Relaxed structures from a DFT study of an adlayer of dmap on Ni-terminated δ-Ni2Si(100) (axes b < a < c)

They can include metastable forms and reference structures, such as a clean host or a free molecule. Learned potentials proposed many of the starting structures, and made any amorphous part.

A slab (C15H36N3Ni72O3Si36), relaxed in rev-vdW-DF2 with the first 48 atoms held:
165
Lattice="13.1821 0 0 -5.6624 11.904 0 0 0 27.5" pbc="T T F"
Ni -0.02 1.707 6
Ni 10.021 3.691 6
Ni 6.881 5.675 6
Ni 3.74 7.659 6
Ni 0.599 9.643 6
Ni -2.542 11.627 6
Ni 4.464 1.849 6.646
Ni 1.323 3.833 6.646
Ni -1.818 5.817 6.646
Ni 8.223 7.801 6.646
Ni 5.083 9.785 6.646
Ni 1.942 11.769 6.646
Si 8.826 1.8 6.872
Si 5.686 3.784 6.872
Si 2.545 5.768 6.872
Si -0.596 7.752 6.872
Si -3.737 9.736 6.872
Si 6.305 11.72 6.872
Si 2.235 1.8 7.232
Si -0.905 3.784 7.232
Si 9.136 5.768 7.232
Si 5.995 7.752 7.232
Si 2.854 9.736 7.232
Si -0.286 11.72 7.232
Ni 11.055 1.849 7.459
Ni 7.914 3.833 7.459
Ni 4.773 5.817 7.459
Ni 1.632 7.801 7.459
Ni -1.508 9.785 7.459
Ni -4.649 11.769 7.459
Ni 6.571 1.707 8.104
Ni 3.43 3.691 8.104
Ni 0.289 5.675 8.104
Ni -2.851 7.659 8.104
Ni 7.19 9.643 8.104
Ni 4.049 11.627 8.104
Ni 3.47 0.277 8.508
Ni 0.33 2.261 8.508
Ni 10.371 4.245 8.508
Ni 7.23 6.229 8.508
Ni 4.09 8.213 8.508
Ni 0.949 10.197 8.508
Ni 12.169 0.135 9.154
Ni 9.028 2.119 9.154
Ni 5.887 4.103 9.154
Ni 2.747 6.087 9.154
Ni -0.394 8.071 9.154
Ni -3.535 10.055 9.154
Si 7.805 0.18 9.331
Si 4.666 2.168 9.345
Si 1.524 4.153 9.341
Si -1.618 6.134 9.325
Si 8.422 8.12 9.358
Si 5.282 10.101 9.352
Si 1.186 0.139 9.787
Si 11.237 2.136 9.781
Si 8.084 4.11 9.79
Si 4.95 6.099 9.792
Si 1.809 8.076 9.789
Si -1.327 10.069 9.787
Ni 5.564 0.113 9.908
Ni 2.416 2.086 9.911
Ni -0.716 4.083 9.906
Ni 9.315 6.052 9.922
Ni 6.181 8.047 9.921
Ni 3.032 10.017 9.932
Ni 10.026 0.213 10.567
Ni 6.901 2.241 10.553
Ni 3.741 4.182 10.583
Ni 0.635 6.206 10.554
Ni -2.544 8.158 10.578
Ni 7.523 10.168 10.551
Ni 0.045 1.757 11.014
Ni 10.034 3.768 11.005
Ni 6.93 5.72 11.02
Ni 3.751 7.717 11.025
Ni 0.658 9.683 11.023
Ni -2.529 11.694 11.012
Ni 4.428 1.808 11.579
Ni 1.298 3.804 11.573
Ni -1.82 5.798 11.555
Ni 8.207 7.745 11.6
Ni 5.038 9.742 11.591
Ni 1.925 11.743 11.562
Si 8.781 1.726 12.198
Ni 11.052 1.841 12.157
Si 5.613 3.691 12.242
Si 2.496 5.673 12.249
Ni 4.764 5.794 12.19
Si -0.644 7.687 12.193
Si -3.789 9.644 12.215
Ni -1.521 9.782 12.184
Si 6.238 11.632 12.198
Si -0.294 11.69 12.247
Si 2.243 1.842 12.267
Si -0.929 3.769 12.253
Ni 7.853 3.765 12.277
Si 9.217 5.809 12.283
Ni 1.596 7.731 12.287
Si 5.977 7.718 12.265
Si 2.866 9.804 12.323
Ni -4.705 11.694 12.261
Ni 6.524 1.639 12.882
Ni 0.242 5.619 12.886
Ni 7.138 9.573 12.882
Ni 3.421 3.687 12.99
Ni -2.821 7.68 12.992
Ni 4.056 11.666 12.968
O 8.872 4.925 13.723
O 1.712 1.138 13.765
O 2.302 9.125 13.797
H -2.504 11.772 14.511
H 4.53 1.621 14.834
C 2.545 0.729 14.856
H 7.782 6.226 14.92
H 3.922 7.282 14.937
H 4.881 9.547 14.866
H 1.122 3.061 15.02
N 3.236 3.24 15.002
C 8.6 5.483 15.013
N -2.942 7.47 15.048
N 3.919 11.406 14.998
H 1.804 11.596 15.041
H 8.281 8.298 15.145
C 2.777 9.102 15.148
H -0.864 7.08 15.218
H 6.012 11.625 15.231
H 8.372 1.194 15.323
H 10.755 1.246 15.255
C 3.554 1.817 15.307
H 5.257 3.763 15.318
H 1.749 4.693 15.35
H -2.469 5.437 15.297
H -1.311 8.805 15.256
H -3.57 9.464 15.283
H 7.392 3.749 15.406
H 4.107 5.117 15.432
H 2.208 7.037 15.352
C 4.01 9.973 15.393
C 8.348 0.117 15.537
C 1.908 3.623 15.537
C 3.088 7.667 15.547
C 10.752 0.199 15.587
C 9.884 6.117 15.554
C -1.602 7.802 15.597
C -3.904 8.463 15.577
H -4.734 11.402 15.564
C 4.266 4.062 15.679
H 1.938 9.473 15.769
C 8.169 4.337 15.916
C 1.614 0.258 15.967
H 9.022 3.668 16.117
H 1.013 1.088 16.366
H 3.677 1.717 16.407
H 4.205 9.925 16.486
H 1.865 3.429 16.628
H 3.35 7.6 16.614
H 2.62 11.864 16.633
H 10.71 0.148 16.694
H 9.813 6.18 16.66
H -1.625 7.769 16.706
H -3.955 8.397 16.684
H 4.212 3.919 16.779
H -3.472 11.717 16.793
H 7.774 4.71 16.873

A slab (C20H48N4Ni72O4Si36), relaxed in rev-vdW-DF2 with the first 48 atoms held:
184
Lattice="13.1821 0 0 -5.6624 11.904 0 0 0 27.5" pbc="T T F"
Ni -0.02 1.707 6
Ni 10.021 3.691 6
Ni 6.881 5.675 6
Ni 3.74 7.659 6
Ni 0.599 9.643 6
Ni -2.542 11.627 6
Ni 4.464 1.849 6.646
Ni 1.323 3.833 6.646
Ni -1.818 5.817 6.646
Ni 8.223 7.801 6.646
Ni 5.083 9.785 6.646
Ni 1.942 11.769 6.646
Si 8.826 1.8 6.872
Si 5.686 3.784 6.872
Si 2.545 5.768 6.872
Si -0.596 7.752 6.872
Si -3.737 9.736 6.872
Si 6.305 11.72 6.872
Si 2.235 1.8 7.232
Si -0.905 3.784 7.232
Si 9.136 5.768 7.232
Si 5.995 7.752 7.232
Si 2.854 9.736 7.232
Si -0.286 11.72 7.232
Ni 11.055 1.849 7.459
Ni 7.914 3.833 7.459
Ni 4.773 5.817 7.459
Ni 1.632 7.801 7.459
Ni -1.508 9.785 7.459
Ni -4.649 11.769 7.459
Ni 6.571 1.707 8.104
Ni 3.43 3.691 8.104
Ni 0.289 5.675 8.104
Ni -2.851 7.659 8.104
Ni 7.19 9.643 8.104
Ni 4.049 11.627 8.104
Ni 3.47 0.277 8.508
Ni 0.33 2.261 8.508
Ni 10.371 4.245 8.508
Ni 7.23 6.229 8.508
Ni 4.09 8.213 8.508
Ni 0.949 10.197 8.508
Ni 12.169 0.135 9.154
Ni 9.028 2.119 9.154
Ni 5.887 4.103 9.154
Ni 2.747 6.087 9.154
Ni -0.394 8.071 9.154
Ni -3.535 10.055 9.154
Si 4.657 2.168 9.324
Si 8.428 8.113 9.307
Si 5.264 10.1 9.313
Si 7.816 0.165 9.379
Si 1.508 4.148 9.411
Si -1.615 6.12 9.377
Si 11.247 2.156 9.739
Si 1.818 8.092 9.723
Si 1.191 0.164 9.775
Si 8.109 4.116 9.777
Si 4.961 6.097 9.779
Si -1.333 10.08 9.776
Ni 5.574 0.118 9.891
Ni 2.418 2.101 9.941
Ni 9.327 6.065 9.925
Ni 6.187 8.056 9.872
Ni -0.73 4.066 10.002
Ni 3.029 9.999 9.987
Ni 10.019 0.216 10.532
Ni 6.917 2.228 10.546
Ni 0.588 6.146 10.534
Ni 7.524 10.174 10.536
Ni 3.721 4.201 10.593
Ni -2.529 8.161 10.586
Ni 0.096 1.806 11.028
Ni 10.071 3.852 11.033
Ni 6.955 5.718 11.016
Ni 3.827 7.72 11.017
Ni 0.6 9.732 11.026
Ni -2.527 11.714 11.018
Ni 8.199 7.749 11.534
Ni 4.414 1.8 11.552
Ni 5.069 9.797 11.559
Ni 1.985 11.656 11.648
Ni 1.271 3.858 11.71
Ni -1.805 5.832 11.662
Ni 11.088 1.918 12.023
Ni 1.653 7.833 11.993
Si 8.801 1.731 12.083
Si 5.677 3.709 12.052
Si -0.658 7.775 12.114
Si -3.797 9.694 12.06
Si 6.287 11.699 12.06
Si 2.574 5.719 12.168
Ni 4.819 5.797 12.213
Si 5.972 7.754 12.174
Ni -1.554 9.827 12.227
Ni -4.669 11.749 12.249
Si -0.265 11.693 12.194
Ni 7.911 3.782 12.256
Si 9.208 5.82 12.343
Si 2.222 1.902 12.376
Si 2.985 9.713 12.511
Si -0.92 3.895 12.591
Ni 6.566 1.647 12.851
Ni 0.384 5.88 12.924
Ni 7.156 9.617 12.851
Ni 4.161 11.763 12.94
Ni 3.57 3.666 13.017
Ni -2.936 7.77 13.018
O 1.652 1.285 13.915
O 8.837 5.024 13.852
O 2.955 9.123 14.131
O -1.335 3.526 14.228
H 5.035 1.05 14.542
H 6.135 2.498 14.522
H 7.25 8.048 14.529
H 8.173 9.616 14.55
H 4.926 9.534 14.568
H 3.259 0.271 14.738
H 7.213 6.006 14.687
H -0.609 8.05 14.782
H 1.16 8.221 14.838
H 11.879 0.873 14.871
H 9.855 2.142 14.948
N 0.459 6.227 14.912
N 9.945 0.027 14.991
C 5.277 1.995 15.038
N 4.117 2.91 15.03
C 8.185 5.568 14.999
H 2.533 6.45 15.02
C 8.025 8.627 15.05
C 2.448 0.958 15.054
H 8.28 1.311 15.123
H 1.963 4.78 15.111
H -1.568 5.828 15.099
N 9.306 7.893 15.052
C 3.952 9.459 15.096
H 6.191 11.012 15.058
H 0.458 3.612 15.223
C 0.307 7.662 15.242
H 5.293 4.643 15.251
C 11.372 0.041 15.377
C 9.335 1.302 15.429
C -0.584 3.948 15.363
C 1.758 5.801 15.441
H -2.657 9.591 15.368
H 7.474 3.588 15.453
C -0.632 5.47 15.55
H 2.525 10.966 15.632
H -4.651 11.34 15.558
C 3.015 2.211 15.734
C 9.057 6.596 15.722
H 4.338 7.411 15.65
C 3.614 10.818 15.706
C 4.531 4.093 15.819
H 2.188 2.919 15.881
H 10.025 6.123 15.925
C -2.944 8.671 15.898
C 7.955 4.421 15.975
H 3.686 4.755 15.999
C 1.553 0.246 16.061
H 5.596 1.784 16.08
H -2.049 8.08 16.102
C 4.067 8.359 16.139
H 7.688 8.822 16.09
H 0.267 7.787 16.346
H 8.92 4.063 16.365
H 11.462 0.142 16.479
H 0.814 0.946 16.48
H 9.407 1.398 16.532
H 12.02 2.207 16.532
C -1.141 3.295 16.623
H -0.63 5.712 16.636
H 1.77 5.867 16.552
H 3.381 1.913 16.741
H 8.581 6.802 16.706
H 3.124 8.219 16.691
H 11.015 3.643 16.821
H 4.946 3.776 16.798
H 7.325 4.733 16.821
H 3.903 10.867 16.778
H 4.857 8.614 16.864
H -3.424 8.929 16.864
H -3.518 11.726 16.887
H -0.516 3.562 17.49

A slab (C20H48N4Ni72O4Si36), relaxed in rev-vdW-DF2 with the first 48 atoms held:
184
Lattice="13.1821 0 0 -5.6624 11.904 0 0 0 27.5" pbc="T T F"
Ni -0.02 1.707 6
Ni 10.021 3.691 6
Ni 6.881 5.675 6
Ni 3.74 7.659 6
Ni 0.599 9.643 6
Ni -2.542 11.627 6
Ni 4.464 1.849 6.646
Ni 1.323 3.833 6.646
Ni -1.818 5.817 6.646
Ni 8.223 7.801 6.646
Ni 5.083 9.785 6.646
Ni 1.942 11.769 6.646
Si 8.826 1.8 6.872
Si 5.686 3.784 6.872
Si 2.545 5.768 6.872
Si -0.596 7.752 6.872
Si -3.737 9.736 6.872
Si 6.305 11.72 6.872
Si 2.235 1.8 7.232
Si -0.905 3.784 7.232
Si 9.136 5.768 7.232
Si 5.995 7.752 7.232
Si 2.854 9.736 7.232
Si -0.286 11.72 7.232
Ni 11.055 1.849 7.459
Ni 7.914 3.833 7.459
Ni 4.773 5.817 7.459
Ni 1.632 7.801 7.459
Ni -1.508 9.785 7.459
Ni -4.649 11.769 7.459
Ni 6.571 1.707 8.104
Ni 3.43 3.691 8.104
Ni 0.289 5.675 8.104
Ni -2.851 7.659 8.104
Ni 7.19 9.643 8.104
Ni 4.049 11.627 8.104
Ni 3.47 0.277 8.508
Ni 0.33 2.261 8.508
Ni 10.371 4.245 8.508
Ni 7.23 6.229 8.508
Ni 4.09 8.213 8.508
Ni 0.949 10.197 8.508
Ni 12.169 0.135 9.154
Ni 9.028 2.119 9.154
Ni 5.887 4.103 9.154
Ni 2.747 6.087 9.154
Ni -0.394 8.071 9.154
Ni -3.535 10.055 9.154
Si 7.809 0.178 9.314
Si 4.655 2.167 9.307
Si -1.618 6.125 9.306
Si 1.519 4.153 9.376
Si 8.421 8.117 9.354
Si 5.284 10.101 9.358
Si 1.176 0.152 9.788
Si 11.238 2.132 9.78
Si 8.102 4.109 9.788
Si 4.95 6.101 9.782
Si 1.814 8.064 9.787
Si -1.331 10.081 9.773
Ni 5.565 0.113 9.882
Ni 2.41 2.087 9.918
Ni -0.715 4.08 9.93
Ni 9.316 6.051 9.923
Ni 6.186 8.048 9.922
Ni 3.029 10.015 9.912
Ni 6.912 2.225 10.546
Ni 10.02 0.202 10.57
Ni 3.705 4.196 10.583
Ni 0.641 6.177 10.574
Ni -2.542 8.157 10.552
Ni 7.519 10.18 10.553
Ni 10.07 3.777 11.048
Ni 6.931 5.719 11.011
Ni 3.78 7.722 10.999
Ni 0.658 9.673 11.009
Ni -2.555 11.712 11.021
Ni 0.043 1.774 11.052
Ni 4.428 1.795 11.525
Ni -1.799 5.806 11.532
Ni 1.92 11.759 11.548
Ni 1.28 3.804 11.638
Ni 8.218 7.733 11.596
Ni 5.031 9.738 11.597
Si 5.659 3.732 12.018
Si -0.621 7.729 12.091
Si 8.781 1.723 12.207
Ni 11.037 1.802 12.157
Ni 4.762 5.811 12.188
Ni 1.629 7.68 12.238
Si -3.796 9.662 12.157
Ni -1.529 9.806 12.152
Si 6.23 11.617 12.224
Si -0.285 11.687 12.203
Si 2.251 1.854 12.308
Ni 7.886 3.781 12.256
Si 2.514 5.612 12.318
Si 9.242 5.796 12.31
Si 5.99 7.72 12.268
Si 2.829 9.805 12.258
Ni -4.707 11.711 12.29
Si -0.988 3.735 12.352
Ni 6.524 1.662 12.866
Ni 0.231 5.682 12.934
Ni -2.798 7.715 12.94
Ni 7.15 9.566 12.877
Ni 3.556 3.631 12.998
Ni 4.026 11.634 12.987
O 2.253 9.036 13.705
O 1.689 1.212 13.832
O 8.88 5.021 13.812
O -0.889 4.347 14.041
H 5.184 1.255 14.629
H 6.108 2.811 14.607
H 4.111 8.752 14.594
H 3.325 0.267 14.689
H 0.457 2.978 14.806
H 7.865 6.551 14.784
C 3.065 8.97 14.889
C 2.481 0.923 14.988
N 4.023 3.002 14.985
C 8.598 5.753 15.015
N -2.882 7.661 14.988
N 3.864 11.383 15.05
C 5.289 2.247 15.1
H -0.802 7.273 15.072
H 8.367 8.548 15.106
H -1.245 8.992 15.127
H -3.442 9.674 15.125
H 5.596 10.159 15.137
H 8.034 0.958 15.217
C -0.242 3.741 15.188
H 4.963 4.881 15.22
H 1.278 5.234 15.201
H 2.527 6.925 15.18
H 5.907 11.9 15.232
H 9.696 1.581 15.258
H -2.472 5.632 15.305
H 1.916 10.675 15.425
H -4.688 11.356 15.443
C 9.909 6.344 15.549
C -1.524 7.99 15.483
C -3.797 8.705 15.491
C 9.046 0.768 15.601
H 11.723 2.037 15.632
H 7.112 4.312 15.589
C 2.952 10.329 15.569
C 5.226 11.105 15.56
C 2.972 2.208 15.667
C 4.198 4.276 15.725
H 3.258 4.835 15.72
H 2.105 2.86 15.815
C 2.54 7.853 15.767
H 10.908 3.576 15.934
C 0.531 4.833 15.903
C 1.569 0.206 15.979
C 7.998 4.786 16.023
C -1.31 3.04 16.055
H 1.513 8.066 16.104
H 5.559 2.105 16.168
H -0.127 5.662 16.195
H 8.72 3.994 16.282
H 0.88 0.931 16.438
H 3.185 7.712 16.649
H -1.503 7.963 16.593
H -3.807 8.704 16.602
H 9.029 0.736 16.709
H 3.348 1.931 16.676
H 9.845 6.449 16.654
H 3.135 10.228 16.659
H 5.215 11.04 16.667
H 4.502 4.078 16.775
H 1.029 4.449 16.805
H -3.517 11.622 16.779
H 7.704 5.312 16.944
H 12.219 0.807 17.505
N -0.937 2.913 17.473
H -1.126 4.983 17.868
H 10.717 1.552 18.135
C 11.825 1.656 18.075
C -1.441 4.018 18.279
H 10.628 4.018 18.335
H 12.221 1.595 19.1
H -1.048 3.937 19.304

A slab (C20H48N4Ni72O4Si36), relaxed in rev-vdW-DF2 with the first 48 atoms held:
184
Lattice="13.1821 0 0 -5.6624 11.904 0 0 0 27.5" pbc="T T F"
Ni -0.02 1.707 6
Ni 10.021 3.691 6
Ni 6.881 5.675 6
Ni 3.74 7.659 6
Ni 0.599 9.643 6
Ni -2.542 11.627 6
Ni 4.464 1.849 6.646
Ni 1.323 3.833 6.646
Ni -1.818 5.817 6.646
Ni 8.223 7.801 6.646
Ni 5.083 9.785 6.646
Ni 1.942 11.769 6.646
Si 8.826 1.8 6.872
Si 5.686 3.784 6.872
Si 2.545 5.768 6.872
Si -0.596 7.752 6.872
Si -3.737 9.736 6.872
Si 6.305 11.72 6.872
Si 2.235 1.8 7.232
Si -0.905 3.784 7.232
Si 9.136 5.768 7.232
Si 5.995 7.752 7.232
Si 2.854 9.736 7.232
Si -0.286 11.72 7.232
Ni 11.055 1.849 7.459
Ni 7.914 3.833 7.459
Ni 4.773 5.817 7.459
Ni 1.632 7.801 7.459
Ni -1.508 9.785 7.459
Ni -4.649 11.769 7.459
Ni 6.571 1.707 8.104
Ni 3.43 3.691 8.104
Ni 0.289 5.675 8.104
Ni -2.851 7.659 8.104
Ni 7.19 9.643 8.104
Ni 4.049 11.627 8.104
Ni 3.47 0.277 8.508
Ni 0.33 2.261 8.508
Ni 10.371 4.245 8.508
Ni 7.23 6.229 8.508
Ni 4.09 8.213 8.508
Ni 0.949 10.197 8.508
Ni 12.169 0.135 9.154
Ni 9.028 2.119 9.154
Ni 5.887 4.103 9.154
Ni 2.747 6.087 9.154
Ni -0.394 8.071 9.154
Ni -3.535 10.055 9.154
Si 7.808 0.178 9.317
Si 4.658 2.167 9.314
Si -1.617 6.124 9.301
Si 1.519 4.154 9.377
Si 8.421 8.118 9.35
Si 5.283 10.101 9.358
Si 1.176 0.151 9.788
Si 11.236 2.133 9.779
Si 8.101 4.109 9.79
Si 4.949 6.098 9.784
Si 1.814 8.064 9.788
Si -1.329 10.081 9.773
Ni 5.565 0.113 9.888
Ni 2.411 2.088 9.914
Ni -0.717 4.08 9.929
Ni 9.316 6.052 9.917
Ni 6.186 8.048 9.919
Ni 3.03 10.015 9.913
Ni 6.91 2.23 10.545
Ni 10.019 0.202 10.572
Ni 3.705 4.193 10.589
Ni 0.643 6.178 10.578
Ni -2.541 8.157 10.551
Ni 7.518 10.18 10.552
Ni 0.04 1.776 11.042
Ni 6.925 5.719 11.01
Ni 3.781 7.72 10.999
Ni 0.661 9.672 11.014
Ni -2.552 11.712 11.015
Ni 10.069 3.781 11.052
Ni 4.429 1.796 11.534
Ni -1.789 5.81 11.528
Ni 1.268 3.809 11.637
Ni 8.22 7.732 11.591
Ni 5.03 9.736 11.597
Ni 1.923 11.759 11.551
Si 5.651 3.727 12.053
Si -0.614 7.733 12.09
Si 8.783 1.727 12.207
Ni 11.04 1.803 12.157
Ni 4.758 5.807 12.194
Ni 1.635 7.681 12.245
Si -3.796 9.659 12.153
Ni -1.528 9.808 12.15
Si 6.226 11.612 12.224
Si -0.284 11.69 12.215
Si 2.248 1.862 12.288
Ni 7.881 3.782 12.257
Si 2.509 5.611 12.329
Si 9.251 5.797 12.293
Si 5.989 7.715 12.263
Si 2.831 9.805 12.263
Ni -4.711 11.707 12.279
Si -0.994 3.74 12.362
Ni 6.528 1.659 12.864
Ni 0.235 5.684 12.947
Ni -2.788 7.716 12.938
Ni 7.149 9.561 12.876
Ni 3.535 3.628 13.008
Ni 4.026 11.636 12.993
O 2.279 9.035 13.717
O 1.655 1.19 13.784
O 8.857 5.054 13.802
O -0.91 4.37 14.045
H 7.902 6.704 14.63
H 4.159 8.775 14.571
H 3.289 0.254 14.66
H 5.161 1.308 14.675
H 6.02 2.887 14.723
H 0.343 2.975 14.9
C 3.113 8.964 14.887
C 2.423 0.885 14.951
N 3.918 2.998 15.014
C 8.536 5.854 14.953
N -2.853 7.654 14.991
H 2.616 6.904 15.149
H -0.797 7.15 15.067
H 8.455 8.659 15.115
H -1.146 8.892 15.131
H -3.284 9.694 15.114
N 3.848 11.399 15.063
H 11.536 0.093 15.209
H 7.946 0.903 15.197
H 9.579 1.604 15.242
C 5.207 2.291 15.173
C -0.353 3.759 15.242
H 5.619 10.242 15.234
H 4.753 4.923 15.28
H 1.033 5.385 15.311
H -4.667 11.226 15.315
H 6.822 4.672 15.425
H -2.556 5.617 15.354
C -1.477 7.904 15.482
C -3.698 8.754 15.491
H 1.934 10.626 15.482
C 8.964 0.767 15.59
C 9.85 6.367 15.555
C 2.984 10.309 15.592
C 5.219 11.204 15.59
C 2.869 2.169 15.658
H 10.744 3.616 15.715
H 3.04 4.784 15.725
H 11.583 2.061 15.783
H 1.984 2.804 15.777
C 4.008 4.277 15.761
C 2.623 7.822 15.753
C 1.49 0.121 15.883
C 7.75 4.984 15.915
C 0.374 4.846 16.012
C 11.67 3.132 16.056
H 1.598 8.01 16.112
H 5.432 2.138 16.25
H 8.316 4.078 16.18
H 0.706 0.792 16.259
H -0.337 5.553 16.458
H 3.286 7.676 16.621
H -1.453 7.868 16.592
H -3.701 8.763 16.601
H 8.942 0.748 16.699
H 3.223 1.894 16.675
H 9.747 6.491 16.655
H 3.199 10.198 16.675
H 5.212 11.219 16.7
H -3.634 11.593 16.741
H 4.29 4.093 16.819
H 0.978 4.44 16.836
H 7.497 5.534 16.835
N -1.405 3.316 17.506
H 0.521 2.477 17.677
H 9.815 4.024 17.751
H 12.381 1.331 18.048
H 9.993 2.28 18.128
C -0.475 2.394 18.132
C 10.492 3.275 18.183
H -0.378 2.636 19.202
H 10.634 3.516 19.247

A slab (C20H48N4Ni72O4Si36), relaxed in rev-vdW-DF2 with the first 48 atoms held:
184
Lattice="13.1821 0 0 -5.6624 11.904 0 0 0 27.5" pbc="T T F"
Ni -0.02 1.707 6
Ni 10.021 3.691 6
Ni 6.881 5.675 6
Ni 3.74 7.659 6
Ni 0.599 9.643 6
Ni -2.542 11.627 6
Ni 4.464 1.849 6.646
Ni 1.323 3.833 6.646
Ni -1.818 5.817 6.646
Ni 8.223 7.801 6.646
Ni 5.083 9.785 6.646
Ni 1.942 11.769 6.646
Si 8.826 1.8 6.872
Si 5.686 3.784 6.872
Si 2.545 5.768 6.872
Si -0.596 7.752 6.872
Si -3.737 9.736 6.872
Si 6.305 11.72 6.872
Si 2.235 1.8 7.232
Si -0.905 3.784 7.232
Si 9.136 5.768 7.232
Si 5.995 7.752 7.232
Si 2.854 9.736 7.232
Si -0.286 11.72 7.232
Ni 11.055 1.849 7.459
Ni 7.914 3.833 7.459
Ni 4.773 5.817 7.459
Ni 1.632 7.801 7.459
Ni -1.508 9.785 7.459
Ni -4.649 11.769 7.459
Ni 6.571 1.707 8.104
Ni 3.43 3.691 8.104
Ni 0.289 5.675 8.104
Ni -2.851 7.659 8.104
Ni 7.19 9.643 8.104
Ni 4.049 11.627 8.104
Ni 3.47 0.277 8.508
Ni 0.33 2.261 8.508
Ni 10.371 4.245 8.508
Ni 7.23 6.229 8.508
Ni 4.09 8.213 8.508
Ni 0.949 10.197 8.508
Ni 12.169 0.135 9.154
Ni 9.028 2.119 9.154
Ni 5.887 4.103 9.154
Ni 2.747 6.087 9.154
Ni -0.394 8.071 9.154
Ni -3.535 10.055 9.154
Si 7.808 0.178 9.317
Si 4.658 2.167 9.312
Si -1.617 6.124 9.302
Si 1.519 4.154 9.376
Si 8.421 8.118 9.351
Si 5.283 10.101 9.358
Si 1.176 0.151 9.788
Si 11.236 2.133 9.779
Si 8.101 4.109 9.79
Si 4.949 6.098 9.784
Si 1.814 8.064 9.788
Si -1.329 10.081 9.773
Ni 5.565 0.113 9.887
Ni 2.411 2.088 9.913
Ni -0.716 4.08 9.929
Ni 9.317 6.052 9.918
Ni 6.186 8.048 9.92
Ni 3.03 10.015 9.914
Ni 6.911 2.229 10.545
Ni 10.02 0.202 10.572
Ni 3.705 4.194 10.588
Ni 0.643 6.178 10.578
Ni -2.541 8.157 10.551
Ni 7.518 10.179 10.552
Ni 0.041 1.775 11.043
Ni 6.926 5.72 11.009
Ni 3.781 7.72 10.999
Ni 0.662 9.672 11.014
Ni -2.551 11.712 11.014
Ni 10.069 3.78 11.052
Ni 4.43 1.796 11.533
Ni -1.789 5.808 11.529
Ni 1.27 3.809 11.637
Ni 8.221 7.732 11.593
Ni 5.031 9.736 11.597
Ni 1.923 11.759 11.551
Si 5.653 3.728 12.048
Si -0.613 7.733 12.087
Ni -1.527 9.808 12.15
Si 8.784 1.727 12.206
Ni 11.041 1.803 12.157
Ni 4.759 5.807 12.193
Ni 1.635 7.681 12.245
Si -3.795 9.658 12.157
Si 6.227 11.613 12.224
Si -0.284 11.69 12.214
Si 2.25 1.863 12.287
Ni 7.882 3.782 12.256
Si 2.511 5.611 12.328
Si 9.251 5.797 12.295
Si 5.99 7.716 12.264
Si 2.831 9.805 12.263
Ni -4.71 11.706 12.279
Si -0.992 3.739 12.363
Ni 6.529 1.659 12.864
Ni 0.236 5.683 12.947
Ni -2.785 7.715 12.938
Ni 7.15 9.561 12.877
Ni 3.539 3.629 13.006
Ni 4.028 11.636 12.992
O 2.278 9.036 13.718
O 1.662 1.191 13.785
O 8.859 5.053 13.804
O -0.905 4.366 14.047
H 7.912 6.702 14.645
H 4.158 8.774 14.572
H 3.305 0.258 14.65
H 5.176 1.312 14.669
H 6.032 2.894 14.715
C 2.439 0.885 14.947
H 0.354 2.972 14.896
C 3.112 8.965 14.887
N 3.93 3.001 15.01
C 8.548 5.851 14.96
N -2.838 7.648 14.99
H -0.783 7.139 15.056
H 8.473 8.656 15.126
H -1.128 8.882 15.124
H -3.263 9.688 15.123
N 3.853 11.399 15.062
H 11.543 0.086 15.207
H 7.956 0.908 15.199
H 9.59 1.604 15.241
C 5.221 2.296 15.167
C -0.342 3.754 15.241
H 2.613 6.907 15.153
H 5.62 10.237 15.231
H 4.764 4.925 15.274
H 1.042 5.382 15.306
H -2.542 5.609 15.344
H -4.643 11.219 15.313
H 6.837 4.667 15.447
C -1.459 7.894 15.476
C -3.678 8.748 15.498
H 1.936 10.631 15.48
C 8.974 0.769 15.59
C 9.867 6.36 15.554
C 2.985 10.312 15.591
C 5.224 11.199 15.588
C 2.883 2.169 15.655
H 10.758 3.608 15.725
H 3.052 4.787 15.722
H 11.599 2.053 15.785
H 1.998 2.802 15.777
C 4.02 4.279 15.756
C 2.621 7.825 15.756
C 1.512 0.116 15.881
C 7.771 4.978 15.928
C 0.387 4.842 16.01
C 11.686 3.124 16.06
H 1.596 8.015 16.113
H 5.448 2.144 16.242
H 8.34 4.072 16.185
H 0.726 0.782 16.261
H -0.323 5.547 16.459
H 3.283 7.68 16.624
H -1.43 7.858 16.585
H -3.677 8.752 16.608
H 8.953 0.75 16.699
H 3.24 1.893 16.671
H 9.772 6.479 16.654
H 3.199 10.201 16.674
H 5.217 11.213 16.698
H -3.607 11.588 16.736
H 4.303 4.096 16.814
H 0.994 4.436 16.831
H 7.527 5.526 16.851
N -1.382 3.305 17.51
H 0.549 2.475 17.668
H 9.835 3.999 17.767
H 12.416 1.322 18.045
H 10.026 2.255 18.136
C -0.444 2.387 18.129
C 10.518 3.253 18.193
H -0.341 2.626 19.198
H 10.665 3.491 19.258
